Relaxed structures from a DFT study of these cases:
- a 2-atom W cluster on bare MgO(100)
- a single W adatom on bare MgO(100)
- a 3-atom W cluster on bare MgO(100)
- a 4-atom W cluster on bare MgO(100)
- a 5-atom W cluster on bare MgO(100)
- a 6-atom W cluster on bare MgO(100)

They can include metastable forms and reference structures, such as a clean host or a free molecule. Learned potentials proposed many of the starting structures, and made any amorphous part.

A slab (Mg48O48W4), relaxed in r2SCAN+rVV10 with the first 32 atoms held:
100
Lattice="11.8655 0 0 0 11.8655 0 0 0 22.7" pbc="T T F"
O 1.465 1.476 2
O 4.431 1.476 2
O 7.398 1.476 2
O 10.364 1.476 2
Mg 2.948 2.96 2.04
Mg 5.915 2.96 2.04
Mg 8.881 2.96 2.04
Mg 11.847 2.96 2.04
O 1.465 4.443 2
O 4.431 4.443 2
O 7.398 4.443 2
O 10.364 4.443 2
Mg 2.948 5.926 2.04
Mg 5.915 5.926 2.04
Mg 8.881 5.926 2.04
Mg 11.847 5.926 2.04
O 1.465 7.409 2
O 4.431 7.409 2
O 7.398 7.409 2
O 10.364 7.409 2
Mg 2.948 8.892 2.04
Mg 5.915 8.892 2.04
Mg 8.881 8.892 2.04
Mg 11.847 8.892 2.04
O 1.465 10.376 2
O 4.431 10.376 2
O 7.398 10.376 2
O 10.364 10.376 2
Mg 2.948 11.859 2.04
Mg 5.915 11.859 2.04
Mg 8.881 11.859 2.04
Mg 11.847 11.859 2.04
O 2.945 0.001 4.108
O 11.851 0.001 4.108
Mg 1.465 1.479 4.113
Mg 4.423 1.483 4.112
Mg 7.398 1.48 4.123
Mg 10.373 1.483 4.113
O 2.945 2.96 4.112
O 5.91 2.96 4.112
O 8.885 2.96 4.112
O 11.851 2.96 4.112
Mg 1.465 4.44 4.113
Mg 4.423 4.436 4.113
Mg 7.398 4.439 4.123
Mg 10.373 4.436 4.113
O 2.945 5.919 4.108
O 5.921 5.933 4.132
O 8.875 5.933 4.132
O 11.851 5.919 4.108
Mg 1.465 7.404 4.11
Mg 4.423 7.403 4.122
Mg 7.398 7.407 4.136
Mg 10.373 7.403 4.123
O 2.946 8.892 4.107
O 11.849 8.892 4.107
Mg 1.465 10.38 4.11
Mg 4.423 10.382 4.122
Mg 7.398 10.377 4.135
Mg 10.373 10.382 4.123
O 5.921 11.852 4.132
O 8.875 11.852 4.132
O 5.937 8.892 4.188
O 8.859 8.892 4.188
Mg 5.85 0.066 6.217
Mg 8.946 0.066 6.217
O 1.465 1.478 6.23
O 4.415 1.494 6.224
O 7.398 1.493 6.219
O 10.38 1.494 6.224
Mg 2.942 2.96 6.201
Mg 5.917 2.959 6.204
Mg 8.879 2.959 6.204
Mg 11.854 2.96 6.201
O 1.465 4.442 6.23
O 4.415 4.426 6.224
O 7.398 4.426 6.219
O 10.38 4.426 6.224
Mg -0.001 5.921 6.199
Mg 2.931 5.921 6.199
Mg 5.85 5.853 6.218
Mg 8.945 5.853 6.217
O 1.465 7.408 6.223
O 4.384 7.383 6.195
O 10.412 7.384 6.196
Mg 0.019 8.892 6.194
Mg 2.911 8.892 6.194
O 1.465 10.376 6.223
O 4.384 10.401 6.195
O 10.412 10.401 6.195
Mg -0.001 11.864 6.199
Mg 2.931 11.864 6.199
Mg 5.722 8.892 6.31
Mg 9.073 8.893 6.31
O 7.398 7.283 6.382
O 7.398 10.502 6.382
W 7.398 7.734 8.407
W 7.397 10.051 8.407
W 6.299 8.891 10.39
W 8.49 8.893 10.393

A slab (Mg48O48W4, net moment 2 μB), relaxed in PBEsol with the first 32 atoms held:
100
Lattice="11.8655 0 0 0 11.8655 0 0 0 22.7" pbc="T T F"
O 1.465 1.476 2
O 4.431 1.476 2
O 7.398 1.476 2
O 10.364 1.476 2
Mg 2.948 2.96 2.04
Mg 5.915 2.96 2.04
Mg 8.881 2.96 2.04
Mg 11.847 2.96 2.04
O 1.465 4.443 2
O 4.431 4.443 2
O 7.398 4.443 2
O 10.364 4.443 2
Mg 2.948 5.926 2.04
Mg 5.915 5.926 2.04
Mg 8.881 5.926 2.04
Mg 11.847 5.926 2.04
O 1.465 7.409 2
O 4.431 7.409 2
O 7.398 7.409 2
O 10.364 7.409 2
Mg 2.948 8.892 2.04
Mg 5.915 8.892 2.04
Mg 8.881 8.892 2.04
Mg 11.847 8.892 2.04
O 1.465 10.376 2
O 4.431 10.376 2
O 7.398 10.376 2
O 10.364 10.376 2
Mg 2.948 11.859 2.04
Mg 5.915 11.859 2.04
Mg 8.881 11.859 2.04
Mg 11.847 11.859 2.04
O 2.942 0 4.122
Mg 1.468 1.484 4.121
Mg 4.42 1.488 4.122
Mg 7.393 1.486 4.136
Mg 10.364 1.481 4.136
O 2.946 2.962 4.12
O 5.908 2.966 4.121
O 8.881 2.958 4.124
O 11.851 2.956 4.122
Mg 1.467 4.441 4.123
Mg 4.424 4.44 4.122
Mg 7.404 4.445 4.136
Mg 10.368 4.44 4.132
O 2.952 5.923 4.122
O 5.919 5.934 4.136
O 8.873 5.931 4.14
O 11.863 5.91 4.109
Mg 1.468 7.406 4.132
Mg 4.426 7.409 4.136
Mg 7.397 7.401 4.141
Mg 10.387 7.386 4.119
O 2.949 8.892 4.124
O 11.843 8.9 4.14
Mg 1.463 10.37 4.136
Mg 4.421 10.381 4.136
Mg 10.372 10.376 4.141
O 5.915 11.859 4.141
O 11.84 11.854 4.136
O 5.934 8.896 4.179
O 8.87 8.903 4.207
Mg 7.391 10.382 4.153
O 8.877 11.839 4.179
O 10.434 7.339 6.149
Mg 0.037 0.041 6.212
Mg 5.828 0.079 6.228
O 7.371 1.519 6.238
O 10.381 1.496 6.239
Mg 2.941 2.966 6.222
Mg 5.91 2.975 6.226
Mg 8.878 2.975 6.232
Mg 11.851 2.965 6.225
Mg 0.006 5.902 6.219
Mg 2.943 5.922 6.225
Mg 5.867 5.871 6.212
O 4.411 7.392 6.239
Mg 2.933 8.895 6.232
O 4.389 10.402 6.238
Mg 2.933 11.864 6.226
Mg 8.864 0.123 6.313
O 1.472 1.488 6.252
O 4.405 1.503 6.251
O 1.47 4.438 6.255
O 4.42 4.436 6.252
O 7.394 4.439 6.253
O 10.38 4.419 6.255
Mg 8.937 5.862 6.304
O 7.381 7.319 6.347
O 1.489 7.393 6.254
Mg 9.025 8.748 6.282
Mg 0.045 8.836 6.304
Mg 5.785 8.909 6.313
O 1.469 10.38 6.253
O 10.454 10.393 6.347
O 7.285 10.489 6.387
W 7.419 7.765 8.437
W 7.696 10.077 8.355
W 10.008 10.354 8.437
W 9.534 8.239 9.232

A slab (Mg48O48W4, net moment 2 μB), relaxed in rev-vdW-DF2 with the first 32 atoms held:
100
Lattice="11.8655 0 0 0 11.8655 0 0 0 22.7" pbc="T T F"
O 1.465 1.476 2
O 4.431 1.476 2
O 7.398 1.476 2
O 10.364 1.476 2
Mg 2.948 2.96 2.04
Mg 5.915 2.96 2.04
Mg 8.881 2.96 2.04
Mg 11.847 2.96 2.04
O 1.465 4.443 2
O 4.431 4.443 2
O 7.398 4.443 2
O 10.364 4.443 2
Mg 2.948 5.926 2.04
Mg 5.915 5.926 2.04
Mg 8.881 5.926 2.04
Mg 11.847 5.926 2.04
O 1.465 7.409 2
O 4.431 7.409 2
O 7.398 7.409 2
O 10.364 7.409 2
Mg 2.948 8.892 2.04
Mg 5.915 8.892 2.04
Mg 8.881 8.892 2.04
Mg 11.847 8.892 2.04
O 1.465 10.376 2
O 4.431 10.376 2
O 7.398 10.376 2
O 10.364 10.376 2
Mg 2.948 11.859 2.04
Mg 5.915 11.859 2.04
Mg 8.881 11.859 2.04
Mg 11.847 11.859 2.04
O 2.943 -0.001 4.139
Mg 1.468 1.484 4.137
Mg 4.421 1.486 4.139
O 2.946 2.962 4.137
O 5.909 2.965 4.139
O 8.881 2.958 4.142
O 11.85 2.956 4.139
Mg 1.467 4.441 4.139
Mg 4.424 4.44 4.137
Mg 10.367 4.441 4.147
O 2.951 5.923 4.139
O 11.862 5.912 4.127
Mg 1.467 7.406 4.147
Mg 10.384 7.389 4.14
O 2.95 8.892 4.142
Mg 7.394 1.485 4.153
Mg 10.364 1.481 4.153
Mg 7.404 4.444 4.152
O 5.919 5.934 4.152
O 8.873 5.931 4.154
Mg 4.426 7.41 4.153
Mg 7.398 7.402 4.156
O 5.935 8.896 4.195
O 8.869 8.905 4.225
O 11.842 8.901 4.154
Mg 1.463 10.37 4.151
Mg 4.422 10.38 4.153
Mg 7.392 10.381 4.166
Mg 10.371 10.375 4.155
O 8.877 11.838 4.196
O 5.917 11.857 4.16
O 11.84 11.854 4.152
Mg 0.035 0.039 6.244
Mg 5.869 5.873 6.244
O 10.425 7.348 6.182
Mg 5.834 0.073 6.265
Mg 8.868 0.114 6.347
O 1.472 1.487 6.281
O 4.408 1.5 6.28
O 7.374 1.513 6.269
O 10.38 1.493 6.268
Mg 2.942 2.966 6.26
Mg 5.91 2.973 6.264
Mg 8.879 2.974 6.268
Mg 11.851 2.965 6.263
O 1.469 4.438 6.283
O 4.421 4.436 6.281
O 7.394 4.44 6.282
O 10.378 4.422 6.283
Mg 0.003 5.905 6.255
Mg 2.942 5.922 6.263
Mg 8.934 5.867 6.337
O 1.486 7.395 6.283
O 4.415 7.393 6.268
Mg 0.04 8.839 6.337
Mg 9.01 8.763 6.321
Mg 2.934 8.895 6.268
Mg 5.794 8.905 6.347
O 1.468 10.379 6.282
O 4.395 10.399 6.269
Mg 2.934 11.863 6.264
O 7.381 7.329 6.387
O 10.444 10.392 6.388
O 7.299 10.474 6.428
W 7.693 10.08 8.437
W 7.413 7.756 8.52
W 10.017 10.36 8.52
W 9.543 8.23 9.318

A slab (Mg48O48W4), relaxed in PBEsol with the first 32 atoms held:
100
Lattice="11.8655 0 0 0 11.8655 0 0 0 22.7" pbc="T T F"
O 1.465 1.476 2
O 4.431 1.476 2
O 7.398 1.476 2
O 10.364 1.476 2
Mg 2.948 2.96 2.04
Mg 5.915 2.96 2.04
Mg 8.881 2.96 2.04
Mg 11.847 2.96 2.04
O 1.465 4.443 2
O 4.431 4.443 2
O 7.398 4.443 2
O 10.364 4.443 2
Mg 2.948 5.926 2.04
Mg 5.915 5.926 2.04
Mg 8.881 5.926 2.04
Mg 11.847 5.926 2.04
O 1.465 7.409 2
O 4.431 7.409 2
O 7.398 7.409 2
O 10.364 7.409 2
Mg 2.948 8.892 2.04
Mg 5.915 8.892 2.04
Mg 8.881 8.892 2.04
Mg 11.847 8.892 2.04
O 1.465 10.376 2
O 4.431 10.376 2
O 7.398 10.376 2
O 10.364 10.376 2
Mg 2.948 11.859 2.04
Mg 5.915 11.859 2.04
Mg 8.881 11.859 2.04
Mg 11.847 11.859 2.04
O 11.85 -0.001 4.121
Mg 1.465 1.479 4.126
Mg 4.424 1.483 4.127
Mg 7.398 1.48 4.137
Mg 10.372 1.483 4.128
O 2.943 2.96 4.123
O 5.909 2.96 4.121
O 8.887 2.96 4.121
O 11.852 2.96 4.123
Mg 1.465 4.44 4.127
Mg 4.424 4.436 4.128
Mg 7.398 4.439 4.138
Mg 10.372 4.436 4.128
O 2.945 5.92 4.121
O 11.85 5.92 4.121
Mg 1.465 7.404 4.123
Mg 4.423 7.402 4.138
Mg 7.398 7.406 4.144
Mg 10.372 7.402 4.138
O 2.947 8.892 4.12
O 11.848 8.892 4.12
Mg 1.465 10.381 4.123
Mg 4.423 10.383 4.138
Mg 7.398 10.379 4.144
Mg 10.372 10.383 4.138
O 2.945 11.864 4.121
O 5.921 5.936 4.15
O 8.875 5.936 4.15
O 5.939 8.892 4.205
O 8.857 8.892 4.205
O 5.921 11.848 4.15
O 8.875 11.848 4.151
Mg 0 0.001 6.224
Mg 2.93 0.001 6.224
O 7.398 1.495 6.236
Mg 2.941 2.96 6.225
Mg 5.917 2.959 6.229
Mg 8.879 2.959 6.229
Mg 11.855 2.96 6.225
O 7.398 4.425 6.236
Mg 0 5.918 6.224
Mg 2.93 5.918 6.224
O 4.382 7.385 6.23
O 10.413 7.385 6.231
Mg 0.021 8.892 6.216
Mg 2.909 8.892 6.216
O 4.382 10.4 6.23
O 10.413 10.4 6.23
Mg 5.849 0.073 6.255
Mg 8.947 0.073 6.255
O 1.465 1.478 6.259
O 4.41 1.496 6.251
O 10.385 1.496 6.251
O 1.465 4.441 6.259
O 4.41 4.423 6.251
O 10.385 4.423 6.251
Mg 5.849 5.846 6.256
Mg 8.947 5.846 6.255
O 1.465 7.407 6.252
Mg 5.721 8.892 6.333
Mg 9.074 8.893 6.333
O 1.465 10.377 6.252
O 7.398 7.292 6.412
O 7.398 10.492 6.412
W 7.397 7.703 8.395
W 7.397 10.081 8.395
W 6.311 8.891 10.372
W 8.481 8.893 10.374

A slab (Mg48O48W4), relaxed in rev-vdW-DF2 with the first 32 atoms held:
100
Lattice="11.8655 0 0 0 11.8655 0 0 0 22.7" pbc="T T F"
O 1.465 1.476 2
O 4.431 1.476 2
O 7.398 1.476 2
O 10.364 1.476 2
Mg 2.948 2.96 2.04
Mg 5.915 2.96 2.04
Mg 8.881 2.96 2.04
Mg 11.847 2.96 2.04
O 1.465 4.443 2
O 4.431 4.443 2
O 7.398 4.443 2
O 10.364 4.443 2
Mg 2.948 5.926 2.04
Mg 5.915 5.926 2.04
Mg 8.881 5.926 2.04
Mg 11.847 5.926 2.04
O 1.465 7.409 2
O 4.431 7.409 2
O 7.398 7.409 2
O 10.364 7.409 2
Mg 2.948 8.892 2.04
Mg 5.915 8.892 2.04
Mg 8.881 8.892 2.04
Mg 11.847 8.892 2.04
O 1.465 10.376 2
O 4.431 10.376 2
O 7.398 10.376 2
O 10.364 10.376 2
Mg 2.948 11.859 2.04
Mg 5.915 11.859 2.04
Mg 8.881 11.859 2.04
Mg 11.847 11.859 2.04
Mg 1.465 1.479 4.143
Mg 4.424 1.483 4.143
Mg 10.371 1.483 4.144
O 2.944 2.96 4.14
O 5.909 2.96 4.138
O 8.887 2.96 4.138
O 11.851 2.96 4.14
Mg 1.465 4.44 4.143
Mg 4.424 4.436 4.144
Mg 10.371 4.436 4.144
O 2.945 5.921 4.138
O 11.85 5.921 4.138
Mg 1.465 7.404 4.139
O 2.947 8.892 4.137
O 11.848 8.892 4.137
Mg 1.465 10.381 4.139
O 2.946 11.864 4.139
O 11.85 11.864 4.138
Mg 7.398 1.481 4.153
Mg 7.398 4.439 4.153
O 5.921 5.936 4.167
O 8.874 5.936 4.167
Mg 4.424 7.403 4.155
Mg 7.398 7.406 4.16
Mg 10.371 7.403 4.155
O 5.938 8.892 4.22
O 8.857 8.892 4.221
Mg 4.424 10.382 4.154
Mg 7.398 10.378 4.16
Mg 10.371 10.382 4.155
O 5.921 11.848 4.167
O 8.874 11.848 4.167
Mg 2.932 0 6.261
Mg 11.864 0 6.262
Mg 5.852 0.07 6.287
Mg 8.943 0.07 6.288
O 1.465 1.478 6.288
O 4.412 1.495 6.28
O 7.398 1.492 6.264
O 10.383 1.495 6.28
Mg 2.941 2.96 6.263
Mg 5.918 2.959 6.266
Mg 8.878 2.959 6.266
Mg 11.854 2.959 6.263
O 1.465 4.442 6.288
O 4.412 4.425 6.28
O 7.398 4.427 6.264
O 10.383 4.425 6.28
Mg 5.852 5.849 6.288
Mg 8.943 5.849 6.287
Mg 2.932 5.919 6.262
Mg 11.864 5.919 6.262
O 1.465 7.408 6.282
O 4.388 7.387 6.26
O 10.408 7.387 6.261
Mg 0.018 8.892 6.253
Mg 2.912 8.892 6.253
O 1.465 10.377 6.282
O 4.388 10.398 6.26
O 10.408 10.398 6.26
Mg 5.732 8.892 6.366
Mg 9.063 8.893 6.366
O 7.398 7.302 6.452
O 7.398 10.482 6.453
W 7.397 7.701 8.466
W 7.397 10.084 8.466
W 6.305 8.891 10.461
W 8.487 8.893 10.463

A slab (Mg48O48W5, net moment 2 μB), relaxed in r2SCAN+rVV10 with the first 32 atoms held:
101
Lattice="11.8655 0 0 0 11.8655 0 0 0 22.7" pbc="T T F"
O 1.465 1.476 2
O 4.431 1.476 2
O 7.398 1.476 2
O 10.364 1.476 2
Mg 2.948 2.96 2.04
Mg 5.915 2.96 2.04
Mg 8.881 2.96 2.04
Mg 11.847 2.96 2.04
O 1.465 4.443 2
O 4.431 4.443 2
O 7.398 4.443 2
O 10.364 4.443 2
Mg 2.948 5.926 2.04
Mg 5.915 5.926 2.04
Mg 8.881 5.926 2.04
Mg 11.847 5.926 2.04
O 1.465 7.409 2
O 4.431 7.409 2
O 7.398 7.409 2
O 10.364 7.409 2
Mg 2.948 8.892 2.04
Mg 5.915 8.892 2.04
Mg 8.881 8.892 2.04
Mg 11.847 8.892 2.04
O 1.465 10.376 2
O 4.431 10.376 2
O 7.398 10.376 2
O 10.364 10.376 2
Mg 2.948 11.859 2.04
Mg 5.915 11.859 2.04
Mg 8.881 11.859 2.04
Mg 11.847 11.859 2.04
O 2.943 0.002 4.105
Mg 1.467 1.474 4.12
Mg 4.43 1.466 4.119
Mg 7.411 1.458 4.101
Mg 10.369 1.469 4.108
O 5.918 2.96 4.115
O 8.893 2.952 4.104
O 11.856 2.964 4.12
Mg 1.461 4.442 4.133
Mg 4.425 4.427 4.122
Mg 7.421 4.424 4.11
Mg 10.376 4.442 4.12
O 8.868 5.936 4.135
O 11.847 5.918 4.123
Mg 1.444 7.436 4.103
Mg 4.424 7.43 4.131
Mg 7.398 7.419 4.104
Mg 10.362 7.412 4.127
O 2.947 8.897 4.117
O 5.926 8.877 4.146
O 8.866 8.88 4.135
O 11.826 8.909 4.094
Mg 1.463 10.382 4.115
Mg 4.421 10.378 4.121
Mg 7.398 10.374 4.121
Mg 10.365 10.382 4.109
O 5.921 11.857 4.104
O 8.887 11.854 4.105
O 11.844 11.864 4.107
O 2.951 2.978 4.156
O 2.957 5.911 4.176
O 5.915 5.924 4.157
O 1.388 7.475 6.125
O 4.456 1.448 6.203
O 7.425 1.45 6.212
O 1.451 1.462 6.21
O 10.364 1.469 6.222
Mg 5.996 2.854 6.181
Mg 8.903 2.939 6.195
Mg 11.818 2.924 6.197
O 7.443 4.397 6.188
O 10.376 4.426 6.227
Mg 6.002 5.821 6.193
Mg 8.948 5.87 6.24
O 10.347 7.418 6.222
O 4.406 7.476 6.203
Mg 8.927 8.941 6.234
Mg 11.833 8.916 6.187
O 1.444 10.402 6.217
O 4.413 10.417 6.192
O 7.414 10.392 6.206
O 10.369 10.389 6.222
Mg 2.947 11.855 6.204
Mg 5.914 11.856 6.198
Mg 8.888 11.858 6.197
Mg 11.849 11.859 6.199
Mg 2.951 2.85 6.3
O 4.546 4.318 6.324
O 1.397 4.437 6.324
Mg 11.808 5.971 6.262
Mg 2.792 6.072 6.254
Mg 2.889 8.962 6.29
Mg 5.886 9.027 6.29
O 7.447 7.395 6.386
W 4.216 4.754 8.308
W 4.658 7.154 8.275
W 7.009 7.359 8.407
W 1.946 4.527 8.553
W 2.451 6.648 9.245

A slab (Mg48O48W5, net moment 2 μB), relaxed in r2SCAN+rVV10 with the first 32 atoms held:
101
Lattice="11.8655 0 0 0 11.8655 0 0 0 22.7" pbc="T T F"
O 1.465 1.476 2
O 4.431 1.476 2
O 7.398 1.476 2
O 10.364 1.476 2
Mg 2.948 2.96 2.04
Mg 5.915 2.96 2.04
Mg 8.881 2.96 2.04
Mg 11.847 2.96 2.04
O 1.465 4.443 2
O 4.431 4.443 2
O 7.398 4.443 2
O 10.364 4.443 2
Mg 2.948 5.926 2.04
Mg 5.915 5.926 2.04
Mg 8.881 5.926 2.04
Mg 11.847 5.926 2.04
O 1.465 7.409 2
O 4.431 7.409 2
O 7.398 7.409 2
O 10.364 7.409 2
Mg 2.948 8.892 2.04
Mg 5.915 8.892 2.04
Mg 8.881 8.892 2.04
Mg 11.847 8.892 2.04
O 1.465 10.376 2
O 4.431 10.376 2
O 7.398 10.376 2
O 10.364 10.376 2
Mg 2.948 11.859 2.04
Mg 5.915 11.859 2.04
Mg 8.881 11.859 2.04
Mg 11.847 11.859 2.04
O 5.899 0.009 4.134
Mg 1.418 1.452 4.12
Mg 4.449 1.465 4.084
Mg 7.405 1.478 4.123
Mg 10.357 1.477 4.123
O 2.956 2.947 4.14
O 5.89 2.956 4.149
O 8.871 2.961 4.105
Mg 10.37 4.442 4.131
Mg 1.439 4.459 4.124
Mg 4.456 4.474 4.111
Mg 7.415 4.452 4.117
O 2.954 5.907 4.148
O 5.922 5.932 4.113
O 8.884 5.935 4.105
O 11.859 5.917 4.136
Mg 1.461 7.405 4.133
Mg 4.435 7.42 4.119
Mg 7.413 7.42 4.107
Mg 10.37 7.405 4.124
O 2.95 8.897 4.112
O 5.921 8.902 4.107
O 8.881 8.891 4.108
O 11.844 8.886 4.111
Mg 1.452 10.363 4.125
Mg 4.434 10.368 4.122
Mg 7.406 10.371 4.113
Mg 10.355 10.365 4.111
O 11.841 11.847 4.116
O 8.866 11.851 4.104
O 2.956 0.02 4.157
O 0.003 2.958 4.152
Mg 2.939 2.965 6.084
O 7.391 1.47 6.223
O 10.302 1.451 6.171
Mg 8.877 2.961 6.206
O 7.428 4.465 6.206
O 10.335 4.462 6.188
Mg 8.896 5.933 6.204
Mg 5.988 6 6.195
O 1.46 7.421 6.214
O 4.46 7.449 6.199
O 7.418 7.43 6.217
O 10.362 7.413 6.233
Mg 2.946 8.887 6.213
Mg 5.925 8.901 6.202
Mg 8.887 8.889 6.204
Mg 11.844 8.879 6.214
O 1.454 10.343 6.214
O 4.448 10.377 6.222
O 7.402 10.371 6.226
O 10.339 10.35 6.213
Mg 5.968 11.815 6.217
Mg 11.75 11.791 6.233
Mg 8.872 11.854 6.204
O 1.386 1.363 6.262
Mg 6.027 2.994 6.272
O 1.492 4.453 6.317
O 4.522 4.51 6.252
Mg 2.974 6.045 6.303
Mg 11.813 5.95 6.295
Mg 2.941 11.737 6.256
O 4.467 1.469 6.43
Mg 11.678 2.952 6.403
W 1.518 1.57 8.369
W 3.967 2.067 8.389
W 1.946 3.992 8.37
W 4.334 4.336 8.397
W 0.054 3.05 9.475

A slab (Mg48O48W5), relaxed in r2SCAN+rVV10 with the first 32 atoms held:
101
Lattice="11.8655 0 0 0 11.8655 0 0 0 22.7" pbc="T T F"
O 1.465 1.476 2
O 4.431 1.476 2
O 7.398 1.476 2
O 10.364 1.476 2
Mg 2.948 2.96 2.04
Mg 5.915 2.96 2.04
Mg 8.881 2.96 2.04
Mg 11.847 2.96 2.04
O 1.465 4.443 2
O 4.431 4.443 2
O 7.398 4.443 2
O 10.364 4.443 2
Mg 2.948 5.926 2.04
Mg 5.915 5.926 2.04
Mg 8.881 5.926 2.04
Mg 11.847 5.926 2.04
O 1.465 7.409 2
O 4.431 7.409 2
O 7.398 7.409 2
O 10.364 7.409 2
Mg 2.948 8.892 2.04
Mg 5.915 8.892 2.04
Mg 8.881 8.892 2.04
Mg 11.847 8.892 2.04
O 1.465 10.376 2
O 4.431 10.376 2
O 7.398 10.376 2
O 10.364 10.376 2
Mg 2.948 11.859 2.04
Mg 5.915 11.859 2.04
Mg 8.881 11.859 2.04
Mg 11.847 11.859 2.04
O 8.885 0.001 4.104
Mg 1.45 1.476 4.103
Mg 4.441 1.476 4.131
Mg 7.404 1.476 4.12
Mg 10.36 1.476 4.107
O 2.955 2.966 4.127
O 5.903 2.967 4.139
O 8.885 2.952 4.104
O 11.846 2.955 4.105
Mg 1.453 4.439 4.112
Mg 4.439 4.447 4.117
Mg 7.404 4.441 4.121
Mg 10.361 4.441 4.106
O 8.89 5.918 4.095
O 11.846 5.921 4.102
Mg 1.449 7.409 4.108
Mg 4.443 7.409 4.144
Mg 7.406 7.409 4.116
Mg 10.361 7.409 4.106
O 8.89 8.9 4.095
O 11.846 8.898 4.102
Mg 1.453 10.38 4.112
Mg 4.439 10.371 4.117
Mg 7.404 10.378 4.121
Mg 10.361 10.378 4.106
O 2.955 11.852 4.127
O 5.903 11.852 4.139
O 11.846 11.863 4.105
O 2.961 5.918 4.154
O 5.896 5.917 4.164
O 2.961 8.9 4.154
O 5.896 8.902 4.164
O 7.478 7.409 6.136
Mg 2.894 0.044 6.188
O 1.441 1.476 6.219
O 4.423 1.476 6.228
O 7.419 1.477 6.229
O 10.367 1.476 6.222
Mg 2.894 2.908 6.188
Mg 8.897 2.959 6.193
Mg 11.827 2.959 6.19
O 1.435 4.417 6.202
O 7.443 4.41 6.181
O 10.368 4.441 6.219
Mg 2.799 5.925 6.243
Mg 8.908 5.926 6.188
Mg 11.815 5.925 6.194
O 1.407 7.409 6.173
O 10.37 7.409 6.214
Mg 2.8 8.894 6.242
Mg 8.909 8.892 6.188
Mg 11.815 8.894 6.193
O 1.435 10.401 6.201
O 7.443 10.409 6.181
O 10.368 10.378 6.219
Mg 8.897 11.859 6.193
Mg 11.827 11.859 6.19
Mg 5.969 0.029 6.255
Mg 5.97 2.924 6.255
Mg 6.08 5.916 6.332
O 4.4 7.409 6.259
Mg 6.08 8.903 6.331
O 4.404 4.359 6.404
O 4.404 10.458 6.403
W 4.421 7.409 8.304
W 4.255 4.78 8.45
W 4.255 10.039 8.45
W 5.97 5.804 9.277
W 5.972 9.018 9.276

A slab (Mg48O48W5), relaxed in r2SCAN+rVV10 with the first 32 atoms held:
101
Lattice="11.8655 0 0 0 11.8655 0 0 0 22.7" pbc="T T F"
O 1.465 1.476 2
O 4.431 1.476 2
O 7.398 1.476 2
O 10.364 1.476 2
Mg 2.948 2.96 2.04
Mg 5.915 2.96 2.04
Mg 8.881 2.96 2.04
Mg 11.847 2.96 2.04
O 1.465 4.443 2
O 4.431 4.443 2
O 7.398 4.443 2
O 10.364 4.443 2
Mg 2.948 5.926 2.04
Mg 5.915 5.926 2.04
Mg 8.881 5.926 2.04
Mg 11.847 5.926 2.04
O 1.465 7.409 2
O 4.431 7.409 2
O 7.398 7.409 2
O 10.364 7.409 2
Mg 2.948 8.892 2.04
Mg 5.915 8.892 2.04
Mg 8.881 8.892 2.04
Mg 11.847 8.892 2.04
O 1.465 10.376 2
O 4.431 10.376 2
O 7.398 10.376 2
O 10.364 10.376 2
Mg 2.948 11.859 2.04
Mg 5.915 11.859 2.04
Mg 8.881 11.859 2.04
Mg 11.847 11.859 2.04
Mg 1.471 1.476 4.106
Mg 4.434 1.476 4.11
Mg 7.395 1.476 4.11
Mg 10.358 1.476 4.106
O 2.956 2.956 4.104
O 5.915 2.956 4.108
O 8.873 2.956 4.104
O 11.847 2.958 4.102
Mg 1.472 4.434 4.121
Mg 4.439 4.434 4.111
Mg 7.39 4.434 4.111
Mg 10.357 4.434 4.121
O 2.939 5.935 4.133
O 5.915 5.921 4.108
O 8.89 5.935 4.133
Mg 1.468 7.409 4.13
Mg 4.436 7.409 4.122
Mg 7.393 7.409 4.122
Mg 10.361 7.409 4.131
O 2.939 8.883 4.133
O 5.915 8.897 4.108
O 8.89 8.884 4.133
Mg 1.472 10.384 4.12
Mg 4.439 10.385 4.111
Mg 7.39 10.385 4.111
Mg 10.357 10.384 4.121
O 2.956 11.863 4.104
O 5.915 11.863 4.108
O 8.873 11.863 4.104
O 11.847 11.86 4.102
O 11.847 5.955 4.195
O 11.847 8.863 4.195
Mg 2.955 0.01 6.193
Mg 5.914 0 6.196
Mg 8.874 0.01 6.193
Mg 11.848 0.031 6.183
O 1.465 1.476 6.219
O 4.432 1.476 6.224
O 7.397 1.476 6.224
O 10.364 1.476 6.219
Mg 2.955 2.942 6.193
Mg 8.874 2.942 6.193
Mg 11.847 2.922 6.183
Mg 5.915 2.953 6.196
O 1.493 4.394 6.182
O 4.451 4.425 6.216
O 7.378 4.425 6.216
O 10.335 4.394 6.182
Mg 3.029 5.859 6.22
Mg 5.915 5.929 6.202
Mg 8.8 5.858 6.22
O 4.452 7.409 6.211
O 7.378 7.409 6.212
Mg 5.915 8.89 6.202
Mg 3.029 8.96 6.219
Mg 8.8 8.96 6.22
O 1.493 10.424 6.182
O 4.451 10.394 6.216
O 7.378 10.394 6.216
O 10.335 10.424 6.182
Mg 11.847 5.726 6.32
Mg 11.847 9.093 6.32
O 1.615 7.409 6.421
O 10.215 7.409 6.42
W 1.198 7.409 8.422
W 10.631 7.409 8.421
W 11.847 5.661 9.609
W 11.846 9.157 9.61
W 11.847 7.409 11.078
